Relaxed structures from a DFT study of these cases:
- the reaction Ru(tmm)(CO)3 → Ru(tmm)(CO)2* + CO (Ru(tmm)(CO)3 = tricarbonyl(trimethylenemethane)ruthenium) on hydroxylated monoclinic ZrO2(-111), with 4.5 bridging OH per nm²
- the reaction O-H* + Ru(tmm)(CO)3 → O-Ru(CO)3(tmm·H)* (Ru(tmm)(CO)3 = tricarbonyl(trimethylenemethane)ruthenium) on hydroxylated monoclinic ZrO2(-111), with 4.5 bridging OH per nm²
- the reaction Ru(tmm)(CO)3 → RuC7H6O3* (in which its C bonds to the surface's O; Ru(tmm)(CO)3 = tricarbonyl(trimethylenemethane)ruthenium) on hydroxylated monoclinic ZrO2(-111), with 4.5 bridging OH per nm²
- tricarbonyl(trimethylenemethane)ruthenium adsorbed on hydroxylated monoclinic ZrO2(-111), with 4.5 bridging OH per nm²

They can include metastable forms and reference structures, such as a clean host or a free molecule. Learned potentials proposed many of the starting structures, and made any amorphous part.

A slab (C7H18O81RuZr36), relaxed in r2SCAN+rVV10 with the first 45 atoms held:
143
Lattice="11.9703 0 0 -4.9808 11.1149 0 0 0 30" pbc="T T F"
H 0.136 2.003 6.001
H 6.455 5.707 6.001
H 0.808 9.414 6
H 7.439 2.71 6.131
H 1.79 6.416 6.131
H -3.862 10.115 6.135
O -0.314 2.757 6.399
O 6.005 6.461 6.4
O 0.357 10.167 6.4
O 7.946 3.331 6.665
O 2.297 7.037 6.664
O -3.355 10.739 6.665
O 10.665 0.424 7.316
O 5.014 4.129 7.315
O -0.636 7.834 7.316
O 4.15 0.677 7.63
O 8.146 0.699 7.563
Zr 9.684 2.355 7.648
O -1.501 4.382 7.631
O 2.496 4.404 7.561
Zr 4.033 6.059 7.648
O -3.154 8.109 7.562
O 4.819 8.087 7.63
Zr -1.617 9.764 7.648
Zr 3.741 2.632 8.046
Zr -1.91 6.337 8.046
Zr 4.411 10.042 8.046
Zr 6.226 0.108 8.101
Zr 0.575 3.813 8.1
Zr 6.894 7.518 8.101
O 1.75 2.014 8.175
O 8.07 5.719 8.178
O 2.42 9.424 8.178
Zr 0.501 0.4 8.405
Zr 6.821 4.106 8.405
Zr 1.17 7.811 8.405
O 5.89 2.14 8.743
O 0.24 5.845 8.743
O 6.559 9.55 8.743
O -0.659 2.231 9.026
O 5.661 5.936 9.027
O 0.01 9.641 9.027
O 8.57 3.07 9.241
O 2.919 6.775 9.241
O -2.731 10.48 9.241
O 3.791 2.998 9.999
O -1.85 6.73 9.994
O 4.462 10.432 9.974
O 6.677 0.203 10.305
O 1.038 3.891 10.333
O 7.35 7.582 10.304
O 0.247 0.327 10.542
O 6.567 4.023 10.547
O 0.911 7.718 10.54
Zr 5.552 2.028 10.848
Zr 6.238 9.436 10.838
Zr -0.099 5.742 10.86
O 4.243 0.46 11.046
O -1.402 4.177 11.018
O 4.921 7.87 11.035
Zr 0.4 9.739 11.128
Zr -0.278 2.337 11.176
Zr 6.044 6.039 11.167
Zr 2.975 7.247 11.249
Zr 8.62 3.569 11.257
Zr -2.693 10.94 11.292
O 9.737 1.748 11.408
O 4.082 5.417 11.401
O -1.534 9.137 11.447
Zr 8.428 0.174 11.564
Zr 2.773 3.852 11.606
Zr -2.878 7.585 11.599
O 2.464 9.279 11.849
O 1.784 1.843 11.928
O 8.114 5.597 11.896
O -4 9.392 12.037
O 7.3 2.005 12.111
O 1.651 5.692 12.123
O 5.211 10.355 12.395
O 4.552 2.888 12.465
O -1.1 6.611 12.47
O 0.501 10.275 13.144
O -0.226 2.83 13.202
O 6.078 6.439 13.191
O 8.981 3.674 13.395
O 3.348 7.355 13.384
O -2.354 11.008 13.512
O 8.102 0.046 13.669
O 2.436 3.737 13.717
O -3.164 7.498 13.725
Zr 7.837 5.495 14.032
Zr 2.242 9.171 13.993
Zr 1.513 1.753 14.06
O 0.93 7.608 14.222
Zr 7.799 2.1 14.317
Zr 2.1 5.785 14.326
Zr 5.24 10.66 14.342
O 0.249 0.176 14.375
Zr 4.596 3.251 14.408
O 6.598 3.888 14.352
Zr -1.056 7.029 14.415
O 6.346 8.825 14.526
Zr -3.614 9.451 14.51
Zr -0.539 10.961 14.679
O 5.871 1.483 14.844
O 9.831 1.534 14.767
Zr -1.351 3.567 14.784
O 4.174 5.198 14.82
Zr 4.958 7.245 14.757
O 0.185 5.236 14.888
O -1.42 9.043 15.003
O 3.329 1.701 15.132
O -2.317 5.486 15.095
O 3.96 9.185 15.142
O 1.156 9.959 15.712
O 0.378 2.609 15.793
O 6.745 6.384 15.771
O 8.703 3.152 16.046
O 2.969 6.852 16.02
H 0.887 3.289 16.249
H 7.253 7.102 16.177
H 1.674 10.59 16.222
H 8.253 3.912 16.434
H 2.514 7.617 16.389
O -3.732 9.481 16.433
H 11.346 0.298 16.77
H 5.679 9.751 16.902
O 4.271 0.131 17.404
C 5.91 10.674 17.433
O -1.748 6.898 17.703
C -1.573 10.582 17.766
H 4.974 11.098 17.815
C -2.277 7.872 17.973
H 0.732 1.199 18.406
Ru -3.056 9.577 18.358
C 6.783 10.409 18.616
H 6.228 8.341 18.74
C 0.702 0.296 19.005
C 6.835 9.118 19.19
H 1.008 0.404 20.037
C -2.443 9.546 20.14
H 7.029 8.994 20.248
O -2.057 9.51 21.218

A slab (C6H18O80RuZr36), relaxed in r2SCAN+rVV10 with the first 45 atoms held:
141
Lattice="11.9703 0 0 -4.9808 11.1149 0 0 0 30" pbc="T T F"
H 0.136 2.003 6.001
H 6.455 5.707 6.001
H 0.808 9.414 6
H 7.439 2.71 6.131
H 1.79 6.416 6.131
H -3.862 10.115 6.135
O -0.314 2.757 6.399
O 6.005 6.461 6.4
O 0.357 10.167 6.4
O 7.946 3.331 6.665
O 2.297 7.037 6.664
O -3.355 10.739 6.665
O 10.665 0.424 7.316
O 5.014 4.129 7.315
O -0.636 7.834 7.316
O 4.15 0.677 7.63
O 8.146 0.699 7.563
Zr 9.684 2.355 7.648
O -1.501 4.382 7.631
O 2.496 4.404 7.561
Zr 4.033 6.059 7.648
O -3.154 8.109 7.562
O 4.819 8.087 7.63
Zr -1.617 9.764 7.648
Zr 3.741 2.632 8.046
Zr -1.91 6.337 8.046
Zr 4.411 10.042 8.046
Zr 6.226 0.108 8.101
Zr 0.575 3.813 8.1
Zr 6.894 7.518 8.101
O 1.75 2.014 8.175
O 8.07 5.719 8.178
O 2.42 9.424 8.178
Zr 0.501 0.4 8.405
Zr 6.821 4.106 8.405
Zr 1.17 7.811 8.405
O 5.89 2.14 8.743
O 0.24 5.845 8.743
O 6.559 9.55 8.743
O -0.659 2.231 9.026
O 5.661 5.936 9.027
O 0.01 9.641 9.027
O 8.57 3.07 9.241
O 2.919 6.775 9.241
O -2.731 10.48 9.24
O 3.798 3.015 9.984
O -1.853 6.719 9.989
O 4.468 10.421 9.996
O 6.689 0.193 10.32
O 1.034 3.9 10.317
O 7.355 7.611 10.322
O 0.242 0.315 10.547
O 6.56 4.018 10.545
O 0.913 7.727 10.546
Zr 5.562 2.026 10.84
Zr -0.088 5.736 10.843
Zr 6.226 9.448 10.861
O 4.246 0.46 11.006
O -1.406 4.17 11.006
O 4.916 7.876 11.015
Zr -0.287 2.343 11.175
Zr 6.04 6.047 11.171
Zr 0.39 9.751 11.17
Zr 8.617 3.559 11.255
Zr 2.97 7.264 11.26
Zr -2.679 10.957 11.254
O 9.74 1.73 11.417
O 4.094 5.43 11.419
O -1.557 9.132 11.416
Zr 8.439 0.155 11.599
Zr 2.776 3.867 11.577
Zr -2.877 7.567 11.589
O 1.782 1.87 11.877
O 8.097 5.583 11.877
O 2.45 9.287 11.888
O 7.302 1.988 12.105
O 1.655 5.702 12.107
O -3.997 9.407 12.12
O 4.524 2.867 12.431
O -1.108 6.578 12.445
O 5.228 10.309 12.475
O -0.224 2.831 13.198
O 6.097 6.542 13.194
O 0.444 10.252 13.195
O 8.992 3.673 13.383
O 3.354 7.365 13.389
O -2.318 11.06 13.391
O 8.097 0.049 13.708
O 2.444 3.755 13.687
O -3.204 7.449 13.692
Zr 1.543 1.763 13.99
Zr 7.842 5.483 14.02
Zr 2.199 9.19 14.023
O 6.565 3.883 14.175
O 0.944 7.587 14.244
Zr 7.727 2.083 14.304
Zr 2.138 5.804 14.315
Zr -3.534 9.488 14.334
O 0.278 0.201 14.357
Zr 4.59 3.262 14.366
Zr -1.04 6.957 14.383
Zr 5.268 10.672 14.448
O 9.833 1.554 14.776
Zr -1.411 3.528 14.788
O 4.19 5.219 14.788
Zr 4.981 7.253 14.786
O -1.453 8.912 14.771
O 6.512 8.886 14.831
Zr -0.68 10.942 14.788
O 5.831 1.498 14.869
O 0.225 5.201 14.899
O 3.326 1.746 15.098
O -2.322 5.457 15.114
O 3.988 9.156 15.107
O 0.516 2.752 15.729
H 0.847 3.672 15.748
O 6.709 6.243 15.758
O 1.059 9.971 15.762
O 8.54 3.139 15.988
O 3.013 6.841 16.029
O -2.623 10.512 16.032
H 1.57 10.575 16.312
H 8.094 3.86 16.445
H 7.221 6.8 16.354
H 2.565 7.591 16.438
H 1.892 0.13 16.456
O 5.545 10.927 17.018
C 11.062 0.788 17.364
H 2.792 1.797 17.622
Ru -0.003 2.351 17.813
H 2.2 4.179 17.941
C -1.505 3.447 18.127
C 2.038 1.533 18.357
O 9.623 4.106 18.558
H 2.045 0.51 18.714
C 1.442 3.863 18.652
C 1.52 2.553 19.207
H 0.976 4.651 19.229
C 0.351 2.148 19.946
H 0.301 1.129 20.31
H -0.159 2.884 20.556

A slab (C7H18O81RuZr36), relaxed in r2SCAN+rVV10 with the first 45 atoms held:
143
Lattice="11.9703 0 0 -4.9808 11.1149 0 0 0 30" pbc="T T F"
H 0.136 2.003 6.001
H 6.455 5.707 6.001
H 0.808 9.414 6
H 7.439 2.711 6.131
H 1.79 6.416 6.131
H -3.862 10.115 6.135
O -0.314 2.757 6.399
O 6.005 6.461 6.4
O 0.357 10.167 6.4
O 7.946 3.331 6.665
O 2.297 7.037 6.664
O -3.355 10.739 6.665
O 10.665 0.424 7.316
O 5.014 4.129 7.315
O -0.636 7.834 7.316
O 4.149 0.677 7.63
O 8.146 0.699 7.563
Zr 9.684 2.355 7.648
O -1.501 4.382 7.631
O 2.496 4.404 7.561
Zr 4.033 6.059 7.648
O -3.155 8.109 7.562
O 4.819 8.087 7.63
Zr -1.617 9.764 7.648
Zr 3.741 2.632 8.046
Zr -1.91 6.337 8.046
Zr 4.411 10.042 8.046
Zr 6.226 0.108 8.101
Zr 0.575 3.813 8.1
Zr 6.894 7.518 8.101
O 1.751 2.014 8.175
O 8.07 5.719 8.178
O 2.42 9.424 8.178
Zr 0.501 0.4 8.405
Zr 6.821 4.106 8.405
Zr 1.17 7.811 8.405
O 5.89 2.14 8.743
O 0.24 5.845 8.743
O 6.559 9.55 8.743
O -0.659 2.231 9.026
O 5.661 5.936 9.027
O 0.01 9.641 9.027
O 8.57 3.07 9.241
O 2.919 6.775 9.241
O -2.731 10.48 9.241
O 3.797 3.012 9.992
O -1.845 6.73 9.991
O 4.466 10.431 9.985
O 6.686 0.196 10.312
O 1.036 3.901 10.323
O 7.353 7.602 10.313
O 0.244 0.32 10.545
O 6.564 4.021 10.547
O 0.91 7.722 10.541
Zr 5.562 2.031 10.846
Zr -0.094 5.738 10.862
Zr 6.221 9.445 10.85
O 4.245 0.465 11.009
O -1.407 4.176 11.003
O 4.914 7.87 11.011
Zr 0.398 9.743 11.134
Zr -0.279 2.341 11.176
Zr 6.04 6.047 11.166
Zr 8.62 3.561 11.257
Zr 2.971 7.254 11.258
Zr -2.682 10.97 11.265
O 9.745 1.733 11.421
O 4.09 5.425 11.416
O -1.544 9.145 11.442
Zr 8.435 0.159 11.591
Zr 2.773 3.86 11.594
Zr -2.866 7.569 11.582
O 1.784 1.873 11.893
O 8.103 5.594 11.88
O 2.45 9.279 11.872
O 7.306 1.994 12.11
O 1.65 5.697 12.118
O -3.994 9.399 12.077
O 5.185 10.284 12.442
O 4.541 2.876 12.454
O -1.103 6.604 12.474
O 0.487 10.294 13.15
O -0.21 2.883 13.185
O 6.092 6.52 13.19
O 8.985 3.68 13.381
O 3.338 7.358 13.392
O -2.319 11.07 13.433
O 8.096 0.045 13.704
O 2.446 3.749 13.707
O -3.18 7.486 13.7
Zr 1.52 1.778 14.038
Zr 7.839 5.488 14.019
Zr 2.232 9.178 14.015
O 0.23 0.194 14.121
O 0.913 7.621 14.24
Zr 7.79 2.103 14.313
O 6.588 3.888 14.274
Zr 2.096 5.794 14.331
Zr -3.586 9.489 14.289
Zr 4.594 3.263 14.395
Zr -1.066 7.023 14.432
Zr 5.257 10.685 14.41
O 9.84 1.556 14.727
O 6.458 8.872 14.738
Zr -0.569 10.989 14.676
O 5.859 1.497 14.837
Zr -1.344 3.579 14.767
O 4.183 5.219 14.799
Zr 4.97 7.246 14.777
O 0.174 5.238 14.863
O -1.523 9.064 14.904
O 3.333 1.718 15.123
O -2.333 5.483 15.084
O 3.976 9.153 15.12
O 0.368 2.566 15.748
O 1.08 9.97 15.733
O 6.72 6.287 15.758
O 8.682 3.15 16.023
O 2.964 6.838 16.023
O -3.416 10.388 16.22
H 7.234 6.88 16.317
H 1.576 10.566 16.305
H 0.878 3.089 16.375
H 8.229 3.888 16.447
H 2.505 7.578 16.437
H -4.255 10.861 16.381
H 5.003 10.248 16.976
O -1.245 7.284 17.154
H 10.576 0.885 17.261
C 5.758 10.933 17.361
C -1.895 8.179 17.484
H 6.58 8.342 17.695
O 4.524 0.527 18.018
C -1.325 10.896 18.074
Ru -2.839 9.708 18.166
C 6.671 10.444 18.244
C 7.039 9.027 18.409
H 0.847 1.148 18.571
C 0.736 0.117 18.905
H 6.932 8.653 19.426
C -2.536 9.211 19.932
H 0.716 0.053 19.992
O -2.384 8.919 21.029

A slab (H12O78Zr36), relaxed in r2SCAN+rVV10 with the first 45 atoms held:
126
Lattice="11.9703 0 0 -4.9808 11.1149 0 0 0 30" pbc="T T F"
H 0.136 2.003 6.001
H 6.455 5.707 6.001
H 0.808 9.414 6
H 7.439 2.71 6.131
H 1.79 6.416 6.131
H -3.862 10.115 6.135
O -0.314 2.757 6.399
O 6.005 6.461 6.4
O 0.357 10.167 6.4
O 7.946 3.331 6.665
O 2.297 7.037 6.664
O -3.355 10.739 6.665
O 10.665 0.424 7.316
O 5.014 4.129 7.315
O -0.636 7.834 7.316
O 4.15 0.677 7.63
O 8.146 0.699 7.563
Zr 9.684 2.355 7.648
O -1.501 4.382 7.631
O 2.496 4.404 7.561
Zr 4.033 6.059 7.648
O -3.154 8.109 7.562
O 4.819 8.087 7.63
Zr -1.617 9.764 7.648
Zr 3.741 2.632 8.046
Zr -1.91 6.337 8.046
Zr 4.411 10.042 8.046
Zr 6.226 0.108 8.101
Zr 0.575 3.813 8.1
Zr 6.894 7.518 8.101
O 1.75 2.014 8.175
O 8.07 5.719 8.178
O 2.42 9.424 8.178
Zr 0.501 0.4 8.405
Zr 6.821 4.106 8.405
Zr 1.17 7.811 8.405
O 5.89 2.14 8.743
O 0.24 5.845 8.743
O 6.559 9.55 8.743
O -0.659 2.231 9.026
O 5.661 5.936 9.027
O 0.01 9.641 9.027
O 8.57 3.07 9.241
O 2.919 6.775 9.241
O -2.731 10.48 9.24
O 3.782 3.018 9.997
O -1.852 6.703 9.996
O 4.482 10.432 9.984
O 6.672 0.205 10.318
O 1.045 3.902 10.334
O 7.361 7.599 10.315
O 0.242 0.313 10.543
O 6.573 4.029 10.545
O 0.908 7.715 10.549
Zr -0.069 5.729 10.85
Zr 5.501 2.063 10.885
Zr 6.233 9.434 10.856
O 4.23 0.455 11.023
O -1.399 4.171 11.009
O 4.914 7.888 11.003
Zr -0.258 2.338 11.131
Zr 6.043 6.045 11.168
Zr 0.384 9.753 11.157
Zr 8.634 3.571 11.252
Zr 2.97 7.267 11.252
Zr -2.687 10.948 11.263
O 9.747 1.735 11.438
O 4.097 5.456 11.4
O -1.565 9.119 11.413
Zr 8.427 0.15 11.541
Zr -2.874 7.551 11.598
Zr 2.846 3.849 11.669
O 1.781 1.864 11.893
O 8.105 5.569 11.903
O 2.434 9.307 11.856
O 7.298 2.001 12.096
O 1.674 5.695 12.139
O -4.014 9.382 12.114
O 4.55 2.908 12.483
O -1.107 6.568 12.464
O 5.21 10.306 12.462
O -0.232 2.843 13.157
O 6.137 6.584 13.17
O 0.434 10.227 13.188
O 8.964 3.661 13.426
O 3.308 7.453 13.374
O -2.359 11.009 13.389
O 8.121 0.061 13.647
O -3.202 7.449 13.72
O 2.408 3.726 13.784
Zr 1.561 1.751 14.023
Zr 2.167 9.199 14.015
Zr 7.82 5.486 14.055
Zr 7.659 2.052 14.176
O 0.195 0.228 14.267
Zr 2.141 5.809 14.304
O 0.928 7.586 14.306
Zr -3.577 9.491 14.329
O 6.629 3.869 14.444
Zr -1.068 6.953 14.406
Zr 5.215 10.742 14.401
O 4.195 5.338 14.512
Zr 4.57 3.299 14.709
Zr -1.245 3.577 14.677
Zr 4.96 7.307 14.733
O 5.845 1.429 14.829
O 0.177 5.192 14.839
O -1.473 8.908 14.813
O 6.444 8.973 14.824
Zr -0.696 10.911 14.785
O 3.307 1.637 15.072
O 9.585 1.707 15.066
O 3.96 9.235 15.123
O -2.35 5.397 15.156
O 0.384 2.557 15.738
O 6.652 6.334 15.745
O 1.049 9.969 15.767
O 3.095 6.821 16.019
O -2.74 10.497 16.034
H 0.918 3.139 16.29
H 1.548 10.616 16.277
H 1.796 0.131 16.448
H 7.142 6.849 16.393
H 2.656 7.548 16.475
O 4.399 3.607 16.67
H 4.518 4.491 17.026

A slab (C7H18O81RuZr36), relaxed in r2SCAN+rVV10 with the first 45 atoms held:
143
Lattice="11.9703 0 0 -4.9808 11.1149 0 0 0 30" pbc="T T F"
H 0.136 2.003 6.001
H 6.455 5.707 6.001
H 0.808 9.414 6
H 7.439 2.71 6.131
H 1.79 6.416 6.131
H -3.862 10.115 6.135
O -0.314 2.757 6.399
O 6.005 6.461 6.4
O 0.357 10.167 6.4
O 7.946 3.331 6.665
O 2.297 7.037 6.664
O -3.355 10.739 6.665
O 10.665 0.424 7.316
O 5.014 4.129 7.315
O -0.636 7.834 7.316
O 4.15 0.677 7.63
O 8.146 0.699 7.563
Zr 9.684 2.355 7.648
O -1.501 4.382 7.631
O 2.496 4.404 7.561
Zr 4.033 6.059 7.648
O -3.154 8.109 7.562
O 4.819 8.087 7.63
Zr -1.617 9.764 7.648
Zr 3.741 2.632 8.046
Zr -1.91 6.337 8.046
Zr 4.411 10.042 8.046
Zr 6.226 0.108 8.101
Zr 0.575 3.813 8.1
Zr 6.894 7.518 8.101
O 1.75 2.014 8.175
O 8.07 5.719 8.178
O 2.42 9.424 8.178
Zr 0.501 0.4 8.405
Zr 6.821 4.106 8.405
Zr 1.17 7.811 8.405
O 5.89 2.14 8.743
O 0.24 5.845 8.743
O 6.559 9.55 8.743
O -0.659 2.231 9.026
O 5.661 5.936 9.027
O 0.01 9.641 9.027
O 8.57 3.07 9.241
O 2.919 6.775 9.241
O -2.731 10.48 9.241
O 3.797 3.013 9.983
O -1.858 6.708 9.991
O 4.471 10.428 9.99
O 6.686 0.194 10.315
O 1.028 3.901 10.311
O 7.355 7.601 10.324
O 0.239 0.312 10.543
O 6.566 4.02 10.545
O 0.91 7.724 10.545
Zr 5.56 2.029 10.839
Zr -0.092 5.737 10.845
Zr 6.228 9.442 10.857
O 4.25 0.462 11.024
O -1.409 4.167 11.034
O 4.915 7.879 11.013
Zr -0.275 2.333 11.149
Zr 6.039 6.044 11.173
Zr 0.389 9.746 11.174
Zr 8.618 3.552 11.275
Zr 2.967 7.268 11.26
Zr -2.679 10.957 11.257
O 9.746 1.733 11.435
O 4.09 5.439 11.412
O -1.561 9.128 11.41
Zr 8.428 0.155 11.582
Zr 2.775 3.87 11.576
Zr -2.879 7.564 11.595
O 1.793 1.868 11.86
O 8.096 5.564 11.905
O 2.448 9.289 11.884
O 7.297 1.992 12.108
O 1.654 5.7 12.106
O -3.999 9.405 12.114
O 4.552 2.918 12.421
O -1.111 6.585 12.446
O 5.21 10.311 12.457
O -0.18 2.852 13.164
O 6.093 6.54 13.192
O 0.434 10.206 13.198
O 3.347 7.373 13.394
O -2.313 11.063 13.392
O 8.941 3.642 13.475
O 8.098 0.052 13.686
O 2.451 3.749 13.675
O -3.221 7.451 13.691
Zr 1.556 1.759 14.004
Zr 2.181 9.188 14.04
Zr 7.831 5.493 14.053
O 0.938 7.563 14.245
O 0.252 0.196 14.264
Zr 7.712 2.042 14.317
Zr 2.141 5.795 14.319
Zr -3.56 9.488 14.337
Zr 4.585 3.253 14.366
O 6.591 3.869 14.384
Zr -1.058 6.971 14.386
Zr 5.245 10.711 14.407
O 5.766 1.454 14.703
Zr -1.246 3.583 14.719
O 9.801 1.607 14.812
O 4.183 5.223 14.797
Zr 4.973 7.281 14.779
O -1.486 8.912 14.777
O 6.472 8.912 14.788
Zr -0.688 10.949 14.785
O 0.218 5.185 14.865
O 3.311 1.77 15.129
O -2.314 5.433 15.081
O 3.977 9.2 15.124
O 0.471 2.571 15.735
O 1.029 9.963 15.711
O 6.685 6.32 15.761
O 3.022 6.861 16.029
O -2.653 10.545 16.019
H 1.016 3.218 16.197
H 6.49 5.609 16.38
H 1.878 0.162 16.458
O 7.969 2.464 16.483
H 2.58 7.603 16.457
H 1.405 10.181 16.573
H 11.394 0.378 16.764
O 9.938 3.313 16.971
C 8.945 2.354 17.249
H 5.677 9.913 17.399
H -1.331 3.116 17.619
C 5.936 10.951 17.579
H 0.158 2.09 18.229
O 2.038 10.368 18.331
C 2.939 11.084 18.47
Ru 9.412 1.047 18.729
C 11.318 0.219 18.905
C -0.388 1.625 19.047
H 5.344 9.67 19.867
H -0.156 2.006 20.035
C 5.665 10.698 19.979
C 8.646 2.094 20.117
O 8.203 2.724 20.967
H 5.849 11.039 20.989
